Relaxed crystal structures

Ni2PtO4 (Pbam), relaxed in r2SCAN+U:
{"group": "Pbam", "cell": {"a": 5.021, "b": 9.741, "c": 3.021}, "sites": [["Ni", "4g", 0.0138, 0.2785, 0], ["Pt", "2b", 0, 0, 0.5], ["O", "4g", 0.2023, 0.0881, 0], ["O", "4h", 0.2202, 0.825, 0.5]]}
